Relaxed structures from a DFT study of the etch step (*O)3SiCl + HF(g) → (*O)2SiClF + *OH (HF breaking the Si-O back bond) on amorphous SiO2 with 4.1 OH per nm²

They can include metastable forms, forms that only their symmetry keeps from distorting, and reference structures, such as a clean host or a free molecule. Many lattices were held, and may come from another functional. Learned potentials proposed many of the starting structures, and made any amorphous part.

A slab (1 Cl, 1 F, 12 H, 59 O and 29 Si atoms), relaxed in r2SCAN+rVV10 with the first 34 atoms held:
102
Lattice="12.0481 0 0 -0.1842 12.0409 0 0 0 25" pbc="T T F"
H 6.495 8.504 6
H 1.397 2.37 6.221
H 5.891 4.253 6.189
H 11.44 11.547 6.235
O 0.269 11.591 6.618
O 0.771 2.226 6.933
O 8.161 3.645 7.092
H 10.633 4.226 7.212
Si 6.606 3.958 7.436
Si 6.571 8.685 7.449
Si 0.771 0.764 7.654
O 7.192 10.182 7.744
H 2.94 4.14 7.884
Si 9.444 3.98 8.027
O 5.941 2.668 8.148
O 7.549 7.546 8.092
O 5.076 8.57 8.086
O 2.237 0.405 8.21
O 6.488 5.182 8.481
O 9.145 0.083 8.704
O 11.695 0.874 8.784
O 9.067 5.368 8.81
O 3.884 10.753 8.875
O 9.703 2.679 8.951
Si 7.654 6.183 8.968
Si 7.948 10.878 9.001
Si 3.326 0.06 9.347
Si 10.2 1.178 9.301
Si 4.285 9.267 9.312
O 8.806 9.659 9.647
O 2.968 8.441 9.835
O 6.863 11.426 10.101
O 5.329 9.28 10.562
O 2.308 11.819 10.685
Si 3.007 4.298 9.33
O 3.007 5.893 9.457
O 4.472 1.162 9.658
Si 5.354 2.518 9.66
O 4.378 3.748 9.99
O 1.799 3.594 10.153
O 7.297 6.465 10.51
Si 2.858 7.021 10.573
O 6.524 2.621 10.796
O 10.322 1.091 10.906
Si 9.191 9.473 11.217
O 1.413 6.793 11.281
O 11.722 3.268 11.547
O 10.667 10.02 11.499
O 4.145 7.024 11.571
Si 1.293 3.311 11.671
O 9.007 7.963 11.732
Si 7.083 11.48 11.708
O 9.026 3.159 11.789
Si 10.449 2.355 11.928
Si 4.978 8.389 11.919
Si 7.591 2.434 11.995
Si 7.671 7.063 11.955
Si 2.007 0.283 12.14
O 7.909 0.858 12.107
O 8.156 10.348 12.106
O 1.956 1.919 12.217
O 0.322 11.806 12.362
O 6.419 7.953 12.522
O 1.686 4.574 12.644
Si 1.174 6.125 12.744
O 5.825 11.282 12.701
Si 11.408 10.606 12.812
O 3.984 9.237 12.868
O 8.021 5.89 12.987
O 11.708 6.148 13.34
O 2.758 11.61 13.258
O 10.74 1.815 13.41
O 0.213 9.346 13.359
O 7.025 2.821 13.494
O 1.94 7.183 13.729
H 5.875 4.053 13.76
O 10.339 11.255 13.867
F 5.301 4.761 14.012
Si 3.371 10.271 13.959
H 7.789 10.033 14.21
Si 1.145 8.476 14.363
Si 5.945 11.289 14.356
Si 10.279 0.708 14.493
Si 8.505 5.77 14.536
O 9.159 4.276 14.656
Si 7.337 1.896 14.848
O 6.188 0.775 14.864
O 8.753 1.126 14.861
Si 11.267 6.526 14.882
O 9.691 6.841 14.877
O 2.274 9.5 14.881
O 7.211 10.437 14.865
O 4.564 10.707 14.94
H 6.419 5.77 15.243
H 9.865 4.194 15.311
O 0.105 7.794 15.415
O 7.281 6.111 15.522
O 11.194 0.762 15.824
O 11.509 5.247 15.872
H 0.313 5.161 16.306
H 10.941 1.354 16.534
Cl 7.06 2.988 16.518

A slab (1 Cl, 1 F, 12 H, 59 O and 29 Si atoms), relaxed in r2SCAN+rVV10 with the first 34 atoms held:
102
Lattice="12.0481 0 0 -0.1842 12.0409 0 0 0 25" pbc="T T F"
H 6.495 8.504 6
H 1.397 2.37 6.221
H 5.891 4.253 6.189
H 11.44 11.547 6.235
O 0.269 11.591 6.618
O 0.771 2.226 6.933
O 8.161 3.645 7.092
H 10.633 4.226 7.212
Si 6.606 3.958 7.436
Si 6.571 8.685 7.449
Si 0.771 0.764 7.654
O 7.192 10.182 7.744
H 2.94 4.14 7.884
Si 9.444 3.98 8.027
O 5.941 2.668 8.148
O 7.549 7.546 8.092
O 5.076 8.57 8.086
O 2.237 0.405 8.21
O 6.488 5.182 8.481
O 9.145 0.083 8.704
O 11.695 0.874 8.784
O 9.067 5.368 8.81
O 3.884 10.753 8.875
O 9.703 2.679 8.951
Si 7.654 6.183 8.968
Si 7.948 10.878 9.001
Si 3.326 0.06 9.347
Si 10.2 1.178 9.301
Si 4.285 9.267 9.312
O 8.806 9.659 9.647
O 2.968 8.441 9.835
O 6.863 11.426 10.101
O 5.329 9.28 10.562
O 2.308 11.819 10.685
Si 2.952 4.273 9.352
O 2.988 5.871 9.494
Si 5.341 2.513 9.635
O 4.478 1.147 9.656
O 4.319 3.702 10.007
O 1.717 3.598 10.187
O 7.353 6.482 10.526
O 6.618 2.637 10.603
Si 2.873 7.024 10.59
O 10.267 1.031 10.904
Si 9.262 9.528 11.202
O 1.462 6.803 11.351
O 10.812 9.901 11.385
O 4.17 7.04 11.579
Si 1.276 3.266 11.727
Si 7.146 11.559 11.713
O 9.031 3.135 11.793
O 11.716 3.08 11.773
O 8.998 8.053 11.799
Si 7.512 2.565 11.949
Si 4.997 8.41 11.925
Si 10.364 2.219 12.018
Si 7.695 7.106 11.97
Si 2.051 0.291 12.146
O 8.382 10.577 12.067
O 7.715 0.99 12.213
O 2.039 1.916 12.239
O 0.354 11.81 12.313
O 6.433 7.973 12.522
O 1.682 4.542 12.674
Si 11.634 10.44 12.663
Si 1.223 6.1 12.795
O 5.968 11.148 12.751
O 4.025 9.248 12.905
O 7.998 5.931 13.029
O 0.615 9.256 13.046
H 6.626 4.207 13.142
O 6.721 3.248 13.181
O 11.743 6.199 13.336
O 2.794 11.623 13.271
O 10.405 1.505 13.464
O 2.036 7.078 13.836
O 10.642 10.871 13.884
Si 3.445 10.314 13.981
O 9.569 4.272 14.298
Si 1.292 8.466 14.297
H 7.95 9.762 14.416
Si 6.13 11.075 14.387
Si 10.687 0.33 14.527
Si 8.689 5.627 14.474
O 9.696 6.868 14.838
Si 11.297 6.636 14.855
O 2.359 9.514 14.91
O 7.107 9.882 14.866
O 4.641 10.8 14.946
O 6.835 0.45 14.99
H 9.983 3.92 15.092
O -0.002 0.752 15.305
O 0.071 7.996 15.273
O 9.431 0.257 15.55
O 7.557 5.502 15.621
H 7.278 4.606 15.837
O 11.679 5.448 15.904
H 0.333 0.174 15.994
Si 8.012 0.839 16.011
F 8.082 2.422 16.073
H 0.158 5.686 16.67
Cl 7.609 0.198 17.88

A slab (1 Cl, 1 F, 12 H, 59 O and 29 Si atoms), relaxed in r2SCAN+rVV10 with the first 34 atoms held:
102
Lattice="12.0481 0 0 -0.1842 12.0409 0 0 0 25" pbc="T T F"
H 6.495 8.504 6
H 1.397 2.37 6.221
H 5.891 4.253 6.189
H 11.44 11.547 6.235
O 0.269 11.591 6.618
O 0.771 2.226 6.933
O 8.161 3.645 7.092
H 10.633 4.226 7.212
Si 6.606 3.958 7.436
Si 6.571 8.685 7.449
Si 0.771 0.764 7.654
O 7.192 10.182 7.744
H 2.94 4.14 7.884
Si 9.444 3.98 8.027
O 5.941 2.668 8.148
O 7.549 7.546 8.092
O 5.076 8.57 8.086
O 2.237 0.405 8.21
O 6.488 5.182 8.481
O 9.145 0.083 8.704
O 11.695 0.874 8.784
O 9.067 5.368 8.81
O 3.884 10.753 8.875
O 9.703 2.679 8.951
Si 7.654 6.183 8.968
Si 7.948 10.878 9.001
Si 3.326 0.06 9.347
Si 10.2 1.178 9.301
Si 4.285 9.267 9.312
O 8.806 9.659 9.647
O 2.968 8.441 9.835
O 6.863 11.426 10.101
O 5.329 9.28 10.562
O 2.308 11.819 10.685
Si 3.012 4.292 9.328
O 3.01 5.889 9.455
O 4.471 1.162 9.657
Si 5.361 2.515 9.667
O 4.383 3.748 9.99
O 1.803 3.581 10.143
O 7.3 6.464 10.513
Si 2.855 7.018 10.568
O 6.521 2.606 10.81
O 10.338 1.106 10.904
Si 9.182 9.475 11.22
O 1.407 6.795 11.267
O 11.727 3.295 11.544
O 10.654 10.031 11.514
O 4.14 7.023 11.572
Si 1.3 3.313 11.665
O 9 7.965 11.737
Si 7.086 11.492 11.706
O 9.017 3.18 11.767
Si 10.441 2.391 11.899
Si 4.97 8.392 11.917
Si 7.589 2.435 12.02
Si 7.663 7.065 11.96
Si 2.002 0.283 12.139
O 7.945 0.857 12.085
O 8.149 10.35 12.112
O 1.947 1.916 12.211
O 0.315 11.808 12.374
O 6.407 7.955 12.525
O 1.721 4.578 12.62
Si 1.185 6.118 12.73
O 5.827 11.304 12.7
Si 11.405 10.605 12.823
O 3.975 9.24 12.864
O 7.985 5.912 13.02
O 11.723 6.109 13.326
O 2.743 11.604 13.263
O 10.718 1.85 13.388
O 0.198 9.345 13.374
O 7.073 2.779 13.522
O 1.943 7.185 13.709
O 10.345 11.266 13.899
Si 3.355 10.265 13.96
H 7.858 10.152 14.198
Si 1.132 8.454 14.365
Si 5.937 11.269 14.355
Si 10.268 0.745 14.453
Si 8.481 5.775 14.562
O 9.08 4.278 14.747
O 9.696 6.842 14.841
O 7.151 10.316 14.834
O 6.215 0.736 14.893
O 8.758 1.063 14.902
Si 7.343 1.885 14.87
Si 11.266 6.473 14.87
O 2.258 9.49 14.882
O 4.551 10.694 14.939
F 0.871 2.991 15.408
H 9.842 4.266 15.351
O 0.093 7.755 15.4
H 0.289 2.246 15.561
O 7.261 6.054 15.582
H 6.848 6.921 15.58
O 11.291 1.028 15.714
H 0.084 4.512 15.695
O 11.45 5.192 15.846
H 11.112 0.642 16.576
Cl 7.071 2.925 16.57

A slab (1 Cl, 1 F, 12 H, 59 O and 29 Si atoms), relaxed in r2SCAN+rVV10 with the first 34 atoms held:
102
Lattice="12.0481 0 0 -0.1842 12.0409 0 0 0 25" pbc="T T F"
H 6.495 8.504 6
H 1.397 2.37 6.221
H 5.891 4.253 6.189
H 11.44 11.547 6.235
O 0.269 11.591 6.618
O 0.771 2.226 6.933
O 8.161 3.645 7.092
H 10.633 4.226 7.212
Si 6.606 3.958 7.436
Si 6.571 8.685 7.449
Si 0.771 0.764 7.654
O 7.192 10.182 7.744
H 2.94 4.14 7.884
Si 9.444 3.98 8.027
O 5.941 2.668 8.148
O 7.549 7.546 8.092
O 5.076 8.57 8.086
O 2.237 0.405 8.21
O 6.488 5.182 8.481
O 9.145 0.083 8.704
O 11.695 0.874 8.784
O 9.067 5.368 8.81
O 3.884 10.753 8.875
O 9.703 2.679 8.951
Si 7.654 6.183 8.968
Si 7.948 10.878 9.001
Si 3.326 0.06 9.347
Si 10.2 1.178 9.301
Si 4.285 9.267 9.312
O 8.806 9.659 9.647
O 2.968 8.441 9.835
O 6.863 11.426 10.101
O 5.329 9.28 10.562
O 2.308 11.819 10.685
Si 3.006 4.299 9.33
O 2.998 5.894 9.465
O 4.47 1.164 9.659
Si 5.357 2.518 9.664
O 4.377 3.749 9.988
O 1.796 3.593 10.151
O 7.317 6.461 10.519
Si 2.849 7.023 10.582
O 6.529 2.616 10.793
O 10.334 1.102 10.905
Si 9.191 9.481 11.216
O 1.412 6.798 11.3
O 10.662 10.051 11.484
O 11.728 3.279 11.563
O 4.145 7.024 11.574
Si 1.3 3.325 11.674
O 9.014 7.975 11.739
Si 7.088 11.491 11.704
O 9.023 3.173 11.789
Si 10.444 2.373 11.918
Si 4.978 8.39 11.917
Si 7.585 2.439 12.009
Si 7.681 7.068 11.966
Si 2.016 0.3 12.135
O 7.937 0.86 12.077
O 8.162 10.358 12.113
O 1.969 1.933 12.218
O 0.321 11.844 12.365
O 6.419 7.956 12.52
O 1.704 4.582 12.644
O 5.833 11.295 12.701
Si 1.174 6.127 12.769
Si 11.434 10.613 12.784
O 3.979 9.244 12.858
O 8.024 5.927 13.033
O 0.274 9.366 13.281
O 2.758 11.625 13.261
O 10.726 1.811 13.401
O 11.714 6.141 13.367
O 7.034 2.781 13.498
O 1.949 7.194 13.739
O 10.386 11.238 13.896
Si 3.366 10.275 13.95
H 7.846 10.124 14.178
Si 1.144 8.49 14.344
Si 5.943 11.265 14.356
Si 10.239 0.7 14.451
Si 8.508 5.789 14.579
O 9.117 4.291 14.717
O 8.73 1.077 14.849
Si 7.312 1.885 14.839
O 7.176 10.341 14.838
O 6.188 0.737 14.889
Si 11.293 6.531 14.925
O 9.708 6.855 14.885
O 2.26 9.528 14.877
O 4.56 10.687 14.939
O 0.057 7.887 15.371
H 9.338 3.977 15.606
O 7.286 6.046 15.603
H 7.059 6.951 15.831
O 11.061 0.904 15.867
H 11.902 0.46 16.002
O 11.776 5.424 15.979
H 11.35 4.574 16.144
H 10.774 2.258 16.54
Cl 7.071 2.943 16.532
F 10.508 3.144 16.83

A slab (1 Cl, 1 F, 12 H, 59 O and 29 Si atoms), relaxed in r2SCAN+rVV10 with the first 34 atoms held:
102
Lattice="12.0481 0 0 -0.1842 12.0409 0 0 0 25" pbc="T T F"
H 6.495 8.504 6
H 1.397 2.37 6.221
H 5.891 4.253 6.189
H 11.44 11.547 6.235
O 0.269 11.591 6.618
O 0.771 2.226 6.933
O 8.161 3.645 7.092
H 10.633 4.226 7.212
Si 6.606 3.958 7.436
Si 6.571 8.685 7.449
Si 0.771 0.764 7.654
O 7.192 10.182 7.744
H 2.94 4.14 7.884
Si 9.444 3.98 8.027
O 5.941 2.668 8.148
O 7.549 7.546 8.092
O 5.076 8.57 8.086
O 2.237 0.405 8.21
O 6.488 5.182 8.481
O 9.145 0.083 8.704
O 11.695 0.874 8.784
O 9.067 5.368 8.81
O 3.884 10.753 8.875
O 9.703 2.679 8.951
Si 7.654 6.183 8.968
Si 7.948 10.878 9.001
Si 3.326 0.06 9.347
Si 10.2 1.178 9.301
Si 4.285 9.267 9.312
O 8.806 9.659 9.647
O 2.968 8.441 9.835
O 6.863 11.426 10.101
O 5.329 9.28 10.562
O 2.308 11.819 10.685
Si 3.011 4.294 9.33
O 3.01 5.891 9.457
O 4.474 1.161 9.659
Si 5.362 2.516 9.666
O 4.38 3.746 9.99
O 1.801 3.592 10.152
O 7.294 6.47 10.511
Si 2.855 7.019 10.57
O 6.534 2.621 10.794
O 10.336 1.097 10.906
Si 9.187 9.472 11.218
O 1.411 6.794 11.277
O 10.661 10.019 11.497
O 11.725 3.276 11.55
O 4.141 7.023 11.574
Si 1.294 3.311 11.67
O 8.999 7.963 11.74
Si 7.091 11.496 11.701
O 9.032 3.165 11.795
Si 10.452 2.359 11.935
Si 4.971 8.392 11.915
Si 7.591 2.443 12.014
Si 7.661 7.065 11.958
Si 2.006 0.285 12.14
O 7.932 0.863 12.071
O 8.142 10.341 12.112
O 1.957 1.92 12.217
O 0.325 11.801 12.363
O 6.409 7.96 12.531
O 1.7 4.577 12.639
Si 1.176 6.123 12.741
O 5.834 11.303 12.703
Si 11.399 10.61 12.811
O 3.977 9.241 12.862
O 7.974 5.905 13.012
O 11.712 6.136 13.337
O 2.762 11.614 13.261
O 10.76 1.821 13.415
O 0.208 9.348 13.355
O 7.033 2.795 13.499
O 1.94 7.186 13.723
O 10.32 11.256 13.851
Si 3.362 10.27 13.956
H 7.771 10.112 14.063
Si 1.136 8.474 14.358
Si 5.928 11.315 14.35
Si 10.279 0.719 14.495
Si 8.492 5.752 14.544
O 9.127 4.267 14.681
O 8.728 1.076 14.8
Si 7.342 1.908 14.845
O 9.676 6.854 14.822
O 7.219 10.408 14.807
O 6.191 0.767 14.907
Si 11.25 6.525 14.871
O 2.268 9.499 14.879
O 4.572 10.683 14.934
H 9.832 4.174 15.339
O 0.095 7.788 15.405
O 7.282 5.983 15.588
H 6.864 6.846 15.628
O 11.196 0.907 15.81
O 11.434 5.255 15.876
H 8.333 10.717 16.009
H 0.233 5.078 16.292
H 10.943 0.336 16.544
Cl 7.113 2.947 16.55
F 9.054 10.889 16.604

A slab (1 Cl, 1 F, 12 H, 59 O and 29 Si atoms), relaxed in r2SCAN+rVV10 with the first 34 atoms held:
102
Lattice="12.0481 0 0 -0.1842 12.0409 0 0 0 25" pbc="T T F"
H 6.495 8.504 6
H 1.397 2.37 6.221
H 5.891 4.253 6.189
H 11.44 11.547 6.235
O 0.269 11.591 6.618
O 0.771 2.226 6.933
O 8.161 3.645 7.092
H 10.633 4.226 7.212
Si 6.606 3.958 7.436
Si 6.571 8.685 7.449
Si 0.771 0.764 7.654
O 7.192 10.182 7.744
H 2.94 4.14 7.884
Si 9.444 3.98 8.027
O 5.941 2.668 8.148
O 7.549 7.546 8.092
O 5.076 8.57 8.086
O 2.237 0.405 8.21
O 6.488 5.182 8.481
O 9.145 0.083 8.704
O 11.695 0.874 8.784
O 9.067 5.368 8.81
O 3.884 10.753 8.875
O 9.703 2.679 8.951
Si 7.654 6.183 8.968
Si 7.948 10.878 9.001
Si 3.326 0.06 9.347
Si 10.2 1.178 9.301
Si 4.285 9.267 9.312
O 8.806 9.659 9.647
O 2.968 8.441 9.835
O 6.863 11.426 10.101
O 5.329 9.28 10.562
O 2.308 11.819 10.685
Si 3.006 4.298 9.33
O 3.007 5.894 9.457
O 4.473 1.162 9.659
Si 5.354 2.518 9.66
O 4.376 3.748 9.99
O 1.798 3.596 10.154
O 7.297 6.466 10.51
Si 2.858 7.021 10.574
O 6.525 2.624 10.796
O 10.323 1.091 10.906
Si 9.191 9.473 11.217
O 1.414 6.794 11.281
O 10.668 10.018 11.496
O 11.723 3.267 11.55
O 4.144 7.024 11.572
Si 1.294 3.312 11.672
O 9.005 7.964 11.735
Si 7.083 11.48 11.708
O 9.028 3.158 11.79
Si 10.45 2.353 11.93
Si 4.977 8.39 11.92
Si 7.592 2.435 11.994
Si 7.668 7.063 11.957
Si 2.007 0.284 12.14
O 7.909 0.859 12.103
O 8.16 10.352 12.107
O 1.957 1.919 12.216
O 0.321 11.807 12.359
O 6.417 7.954 12.522
O 1.687 4.575 12.646
Si 1.175 6.126 12.744
O 5.827 11.281 12.701
Si 11.409 10.605 12.807
O 3.981 9.239 12.867
O 8.015 5.889 12.988
O 11.709 6.149 13.339
O 2.755 11.61 13.26
O 10.742 1.81 13.411
O 0.217 9.346 13.354
O 7.024 2.819 13.493
O 1.941 7.182 13.731
H 5.871 4.048 13.762
O 10.339 11.253 13.863
F 5.293 4.751 14.021
Si 3.368 10.272 13.959
H 7.828 10.087 14.221
Si 1.144 8.476 14.362
Si 5.943 11.285 14.356
Si 10.276 0.706 14.492
Si 8.503 5.765 14.536
O 9.16 4.272 14.65
Si 7.335 1.892 14.845
O 6.184 0.773 14.861
O 8.745 1.111 14.852
Si 11.264 6.527 14.881
O 9.689 6.839 14.875
O 2.271 9.502 14.883
O 7.199 10.421 14.869
O 4.561 10.706 14.941
H 9.876 4.192 15.294
H 6.419 5.763 15.252
O 0.101 7.796 15.412
O 7.283 6.102 15.527
O 11.18 0.776 15.829
O 11.496 5.248 15.872
H 0.319 5.11 16.252
Cl 7.071 2.98 16.519
H 10.831 1.238 16.593

A slab (1 Cl, 1 F, 12 H, 59 O and 29 Si atoms), relaxed in r2SCAN+rVV10 with the first 34 atoms held:
102
Lattice="12.0481 0 0 -0.1842 12.0409 0 0 0 25" pbc="T T F"
H 6.495 8.504 6
H 1.397 2.37 6.221
H 5.891 4.253 6.189
H 11.44 11.547 6.235
O 0.269 11.591 6.618
O 0.771 2.226 6.933
O 8.161 3.645 7.092
H 10.633 4.226 7.212
Si 6.606 3.958 7.436
Si 6.571 8.685 7.449
Si 0.771 0.764 7.654
O 7.192 10.182 7.744
H 2.94 4.14 7.884
Si 9.444 3.98 8.027
O 5.941 2.668 8.148
O 7.549 7.546 8.092
O 5.076 8.57 8.086
O 2.237 0.405 8.21
O 6.488 5.182 8.481
O 9.145 0.083 8.704
O 11.695 0.874 8.784
O 9.067 5.368 8.81
O 3.884 10.753 8.875
O 9.703 2.679 8.951
Si 7.654 6.183 8.968
Si 7.948 10.878 9.001
Si 3.326 0.06 9.347
Si 10.2 1.178 9.301
Si 4.285 9.267 9.312
O 8.806 9.659 9.647
O 2.968 8.441 9.835
O 6.863 11.426 10.101
O 5.329 9.28 10.562
O 2.308 11.819 10.685
Si 2.954 4.264 9.351
O 2.967 5.864 9.49
Si 5.351 2.515 9.647
O 4.479 1.149 9.658
O 4.326 3.706 10.002
O 1.726 3.57 10.187
O 7.355 6.472 10.526
O 6.607 2.635 10.647
Si 2.865 7.019 10.584
O 10.264 1.033 10.905
Si 9.271 9.531 11.195
O 1.45 6.795 11.347
O 10.818 9.912 11.389
O 4.168 7.029 11.564
Si 1.289 3.241 11.727
Si 7.155 11.561 11.708
O 11.728 3.053 11.787
O 9.01 8.055 11.771
O 9.049 3.142 11.903
Si 4.993 8.397 11.912
Si 10.373 2.196 12.039
Si 7.512 2.569 11.994
Si 7.698 7.119 11.955
O 8.374 10.557 12.075
Si 2.066 0.271 12.157
O 7.765 0.98 12.182
O 2.049 1.895 12.254
O 0.375 11.779 12.339
O 6.438 7.999 12.5
O 1.691 4.523 12.667
Si 11.638 10.417 12.681
Si 1.217 6.077 12.784
O 5.97 11.17 12.752
O 4.023 9.229 12.897
O 8.037 6.032 13.077
O 0.59 9.212 13.075
O 6.693 3.244 13.188
O 2.814 11.599 13.281
O 11.741 6.134 13.354
O 10.426 1.486 13.488
O 2.041 7.043 13.823
H 7.195 3.648 13.921
O 10.643 10.857 13.896
Si 3.443 10.277 13.986
H 7.962 9.791 14.244
Si 1.285 8.415 14.314
Si 6.138 11.033 14.375
Si 10.721 0.315 14.552
Si 8.276 6.139 14.682
O 7.147 9.806 14.766
Si 11.295 6.545 14.887
O 9.721 6.846 14.937
O 2.357 9.475 14.91
O 4.662 10.731 14.949
O 6.897 0.351 15.048
O 8.231 4.572 15.108
O 0.051 0.722 15.302
O 0.094 7.9 15.293
H 7.06 7.923 15.334
O 7.139 6.965 15.462
O 9.495 0.23 15.606
O 11.566 5.341 15.935
H 0.371 0.157 16.009
H 8.306 4.275 16.018
H 0.393 4.954 16.007
Si 8.043 0.62 16.146
F 8.005 2.164 16.489
Cl 7.489 11.658 17.857

A slab (1 Cl, 1 F, 12 H, 59 O and 29 Si atoms), relaxed in r2SCAN+rVV10 with the first 34 atoms held:
102
Lattice="12.0481 0 0 -0.1842 12.0409 0 0 0 25" pbc="T T F"
H 6.495 8.504 6
H 1.397 2.37 6.221
H 5.891 4.253 6.189
H 11.44 11.547 6.235
O 0.269 11.591 6.618
O 0.771 2.226 6.933
O 8.161 3.645 7.092
H 10.633 4.226 7.212
Si 6.606 3.958 7.436
Si 6.571 8.685 7.449
Si 0.771 0.764 7.654
O 7.192 10.182 7.744
H 2.94 4.14 7.884
Si 9.444 3.98 8.027
O 5.941 2.668 8.148
O 7.549 7.546 8.092
O 5.076 8.57 8.086
O 2.237 0.405 8.21
O 6.488 5.182 8.481
O 9.145 0.083 8.704
O 11.695 0.874 8.784
O 9.067 5.368 8.81
O 3.884 10.753 8.875
O 9.703 2.679 8.951
Si 7.654 6.183 8.968
Si 7.948 10.878 9.001
Si 3.326 0.06 9.347
Si 10.2 1.178 9.301
Si 4.285 9.267 9.312
O 8.806 9.659 9.647
O 2.968 8.441 9.835
O 6.863 11.426 10.101
O 5.329 9.28 10.562
O 2.308 11.819 10.685
Si 2.95 4.267 9.351
O 2.98 5.867 9.498
Si 5.348 2.514 9.645
O 4.481 1.146 9.655
O 4.316 3.699 10.002
O 1.711 3.587 10.181
O 7.346 6.469 10.531
O 6.605 2.645 10.64
Si 2.865 7.022 10.589
O 10.257 1.038 10.905
Si 9.275 9.533 11.196
O 1.451 6.801 11.348
O 10.827 9.886 11.39
O 4.164 7.044 11.579
Si 1.273 3.254 11.721
Si 7.163 11.556 11.712
O 11.713 3.067 11.784
O 9.004 8.053 11.765
O 9.038 3.143 11.903
Si 4.983 8.414 11.917
Si 10.364 2.199 12.039
Si 7.501 2.569 11.991
Si 7.707 7.111 11.956
Si 2.041 0.284 12.142
O 8.398 10.577 12.057
O 7.743 0.983 12.187
O 2.034 1.907 12.239
O 0.348 11.794 12.29
O 6.441 8.007 12.514
O 1.685 4.531 12.664
Si 11.643 10.423 12.672
Si 1.217 6.085 12.786
O 5.987 11.138 12.756
O 4.046 9.25 12.929
O 8.029 6.036 13.095
O 0.62 9.236 13.063
O 6.677 3.25 13.18
O 2.77 11.606 13.271
O 11.742 6.149 13.355
O 10.415 1.487 13.485
O 2.042 7.053 13.826
H 7.196 3.624 13.917
O 10.683 10.87 13.906
H 6.929 8.969 13.979
Si 3.43 10.316 13.993
Si 1.293 8.435 14.31
Si 6.14 10.954 14.38
Si 10.79 0.333 14.545
Si 8.318 6.061 14.695
O 6.997 9.612 14.708
Si 11.322 6.552 14.896
O 2.365 9.487 14.919
O 4.623 10.846 14.94
O 8.312 4.474 15.048
O 9.739 6.797 14.962
O 7.051 0.166 15.089
O 0.162 0.767 15.2
O 0.096 7.925 15.285
O 7.172 6.814 15.544
O 9.646 0.275 15.69
H 7.219 7.769 15.679
H 0.493 0.261 15.946
O 11.644 5.362 15.946
H 8.348 4.148 15.952
H 0.506 5.121 16.132
Si 8.156 0.522 16.197
F 7.981 2.058 16.544
Cl 7.654 11.52 17.894

A slab (1 Cl, 1 F, 12 H, 59 O and 29 Si atoms), relaxed in r2SCAN+rVV10 with the first 34 atoms held:
102
Lattice="12.0481 0 0 -0.1842 12.0409 0 0 0 25" pbc="T T F"
H 6.495 8.504 6
H 1.397 2.37 6.221
H 5.891 4.253 6.189
H 11.44 11.547 6.235
O 0.269 11.591 6.618
O 0.771 2.226 6.933
O 8.161 3.645 7.092
H 10.633 4.226 7.212
Si 6.606 3.958 7.436
Si 6.571 8.685 7.449
Si 0.771 0.764 7.654
O 7.192 10.182 7.744
H 2.94 4.14 7.884
Si 9.444 3.98 8.027
O 5.941 2.668 8.148
O 7.549 7.546 8.092
O 5.076 8.57 8.086
O 2.237 0.405 8.21
O 6.488 5.182 8.481
O 9.145 0.083 8.704
O 11.695 0.874 8.784
O 9.067 5.368 8.81
O 3.884 10.753 8.875
O 9.703 2.679 8.951
Si 7.654 6.183 8.968
Si 7.948 10.878 9.001
Si 3.326 0.06 9.347
Si 10.2 1.178 9.301
Si 4.285 9.267 9.312
O 8.806 9.659 9.647
O 2.968 8.441 9.835
O 6.863 11.426 10.101
O 5.329 9.28 10.562
O 2.308 11.819 10.685
Si 2.95 4.271 9.349
O 2.976 5.869 9.488
Si 5.345 2.519 9.648
O 4.482 1.15 9.66
O 4.321 3.707 10.002
O 1.721 3.579 10.185
O 7.342 6.436 10.538
Si 2.871 7.02 10.587
O 6.577 2.664 10.697
O 10.272 1.04 10.904
Si 9.26 9.496 11.199
O 1.455 6.787 11.343
O 10.806 9.877 11.401
O 4.171 7.033 11.568
Si 1.279 3.249 11.723
O 9.011 8.003 11.727
Si 7.144 11.506 11.711
O 11.715 3.079 11.78
O 9.039 3.137 11.895
Si 4.984 8.412 11.916
Si 10.379 2.199 12.036
Si 7.539 2.506 11.985
Si 7.675 7.114 11.965
Si 2.041 0.266 12.149
O 8.35 10.507 12.07
O 7.805 0.931 12.162
O 2.019 1.892 12.246
O 0.357 11.757 12.309
O 6.439 8.044 12.483
O 1.689 4.521 12.671
Si 11.637 10.389 12.682
O 5.917 11.204 12.727
Si 1.228 6.081 12.787
O 3.991 9.239 12.881
O 0.593 9.191 13.087
O 7.951 6.086 13.168
O 6.806 3.054 13.325
O 2.781 11.606 13.281
O 11.753 6.151 13.354
O 10.431 1.497 13.486
O 2.069 7.04 13.813
O 10.673 10.847 13.909
Si 3.425 10.284 13.977
Si 1.312 8.403 14.322
Si 6.008 11.362 14.367
Si 10.726 0.305 14.539
Si 8.229 6.511 14.733
O 6.27 0.884 14.763
Si 6.626 2.443 14.803
Si 11.225 6.646 14.832
O 9.723 7.178 14.765
O 2.362 9.476 14.918
O 4.621 10.768 14.935
O 7.22 10.501 14.988
H 7.218 8.507 15.124
H 8.048 10.979 15.211
O 0.043 0.762 15.294
O 7.154 7.557 15.308
O 0.154 7.87 15.327
O 9.454 0.146 15.551
F 8.008 2.491 15.604
O 8.168 5.163 15.62
H 9.022 0.968 15.824
Cl 5.231 3.465 15.808
O 11.209 5.395 15.876
H 0.394 0.186 15.978
H -0.062 4.838 15.966
H 9.006 4.843 15.968
